Relaxed structures: Pd3AuBi2Sb6

One point defect at a time was put into Pd3AuBi2Sb6: Bi-on-Au antisite; Bi vacancy; Au-on-Bi antisite. The perfect cell has 48 atoms. Its lattice was held, and the atoms relaxed.

A neutral Bi-on-Au antisite in Pd3AuBi2Sb6 (R-3), 48-atom cell, relaxed in r2SCAN:
{"group": "R-3", "cell": {"a": 18.963, "c": 11.254}, "sites": [["Au", "9d", 0, 0.5, 0.5], ["Bi", "3b", 0, 0, 0.5], ["Bi", "6c", 0, 0, 0.1332], ["Bi", "18f", 0.0004, 0.4998, 0.8671], ["Pd", "18f", 0.0006, 0.2536, 0.4989], ["Pd", "18f", 0.0837, 0.9161, 0.1635], ["Sb", "18f", 0.0003, 0.8611, 0.3641], ["Sb", "18f", 0.002, 0.6281, 0.6271], ["Sb", "18f", 0.0383, 0.8339, 0.7069], ["Sb", "18f", 0.0387, 0.2053, 0.9589]]}

A neutral Bi-on-Au antisite in Pd3AuBi2Sb6 (R-3), 48-atom cell, relaxed in PBEsol:
{"group": "R-3", "cell": {"a": 18.821, "c": 11.116}, "sites": [["Au", "9d", 0, 0.5, 0.5], ["Bi", "3b", 0, 0, 0.5], ["Bi", "6c", 0, 0, 0.1352], ["Bi", "18f", 0.0004, 0.4997, 0.8654], ["Pd", "18f", 0.0006, 0.2537, 0.4979], ["Pd", "18f", 0.0834, 0.1673, 0.1637], ["Sb", "18f", 0.0008, 0.8608, 0.365], ["Sb", "18f", 0.0014, 0.6277, 0.6268], ["Sb", "18f", 0.0377, 0.8329, 0.7081], ["Sb", "18f", 0.039, 0.2044, 0.9576]]}

A neutral Bi vacancy in Pd3AuBi2Sb6 (R-3), 48-atom cell, relaxed in r2SCAN:
{"group": "R3", "cell": {"a": 18.963, "c": 11.254}, "sites": [["Au", "3a", 0, 0, 0.5023], ["Au", "9b", 0, 0.5, 0.5017], ["Bi", "3a", 0, 0, 0.0591], ["Bi", "9b", 0.0015, 0.5003, 0.8687], ["Bi", "9b", 0.0015, 0.5013, 0.1357], ["Pd", "9b", 0.0812, 0.9181, 0.1628], ["Pd", "9b", 0.085, 0.4179, 0.1702], ["Pd", "9b", 0.0852, 0.6675, 0.1676], ["Pd", "9b", 0.1671, 0.0838, 0.838], ["Sb", "9b", 0.0001, 0.126, 0.6332], ["Sb", "9b", 0.0003, 0.8744, 0.3713], ["Sb", "9b", 0.0372, 0.8341, 0.7095], ["Sb", "9b", 0.038, 0.3343, 0.7091], ["Sb", "9b", 0.0382, 0.7046, 0.9615], ["Sb", "9b", 0.0384, 0.2045, 0.9589], ["Sb", "9b", 0.1663, 0.7064, 0.709], ["Sb", "9b", 0.1676, 0.4639, 0.9604]]}

A neutral Bi vacancy in Pd3AuBi2Sb6 (R-3), 48-atom cell, relaxed in PBEsol:
{"group": "R3", "cell": {"a": 18.821, "c": 11.116}, "sites": [["Au", "3a", 0, 0, 0.5022], ["Au", "9b", 0.1666, 0.3334, 0.8354], ["Bi", "3a", 0, 0, 0.0429], ["Bi", "9b", 0.002, 0.5006, 0.8673], ["Bi", "9b", 0.1663, 0.8328, 0.4716], ["Pd", "9b", 0.0811, 0.9188, 0.1626], ["Pd", "9b", 0.0851, 0.418, 0.1705], ["Pd", "9b", 0.0852, 0.6672, 0.1676], ["Pd", "9b", 0.1645, 0.0826, 0.8397], ["Sb", "9b", 0, 0.3706, 0.3771], ["Sb", "9b", 0.0013, 0.8746, 0.3721], ["Sb", "9b", 0.0368, 0.8336, 0.7107], ["Sb", "9b", 0.0383, 0.7037, 0.9606], ["Sb", "9b", 0.0387, 0.2043, 0.9583], ["Sb", "9b", 0.1267, 0.001, 0.6323], ["Sb", "9b", 0.1668, 0.7061, 0.7107], ["Sb", "9b", 0.1669, 0.4638, 0.96]]}

A neutral Au-on-Bi antisite in Pd3AuBi2Sb6 (R-3), 48-atom cell, relaxed in r2SCAN:
{"group": "R3", "cell": {"a": 18.963, "c": 11.254}, "sites": [["Au", "3a", 0, 0, 0.5013], ["Au", "3a", 0, 0, 0.8474], ["Au", "9b", 0, 0.4999, 0.5012], ["Bi", "3a", 0, 0, 0.0952], ["Bi", "9b", 0.0008, 0.5, 0.8682], ["Bi", "9b", 0.0014, 0.5008, 0.1351], ["Pd", "9b", 0.082, 0.9173, 0.1642], ["Pd", "9b", 0.0846, 0.6671, 0.1673], ["Pd", "9b", 0.0847, 0.4177, 0.1691], ["Pd", "9b", 0.1682, 0.0844, 0.8364], ["Sb", "9b", 0.0009, 0.1266, 0.6322], ["Sb", "9b", 0.0377, 0.8332, 0.709], ["Sb", "9b", 0.0378, 0.3338, 0.7084], ["Sb", "9b", 0.0384, 0.7044, 0.9609], ["Sb", "9b", 0.0384, 0.2054, 0.9597], ["Sb", "9b", 0.1265, 0.1263, 0.3719], ["Sb", "9b", 0.1653, 0.7062, 0.7081], ["Sb", "9b", 0.1672, 0.4632, 0.9602]]}

A neutral Au-on-Bi antisite in Pd3AuBi2Sb6 (R-3), 48-atom cell, relaxed in PBEsol:
{"group": "R3", "cell": {"a": 18.821, "c": 11.116}, "sites": [["Au", "3a", 0, 0, 0.5023], ["Au", "3a", 0, 0, 0.8313], ["Au", "9b", 0.1664, 0.3334, 0.8354], ["Bi", "3a", 0, 0, 0.0853], ["Bi", "9b", 0.0012, 0.5006, 0.1371], ["Bi", "9b", 0.0014, 0.5003, 0.8663], ["Pd", "9b", 0.0815, 0.9178, 0.1641], ["Pd", "9b", 0.0849, 0.4178, 0.17], ["Pd", "9b", 0.0849, 0.6671, 0.1675], ["Pd", "9b", 0.168, 0.0845, 0.8375], ["Sb", "9b", 0.0005, 0.3709, 0.3769], ["Sb", "9b", 0.0006, 0.874, 0.373], ["Sb", "9b", 0.0006, 0.1267, 0.6328], ["Sb", "9b", 0.037, 0.8319, 0.7108], ["Sb", "9b", 0.0383, 0.2048, 0.9593], ["Sb", "9b", 0.0385, 0.7034, 0.96], ["Sb", "9b", 0.1657, 0.7061, 0.7097], ["Sb", "9b", 0.1664, 0.4632, 0.9599]]}
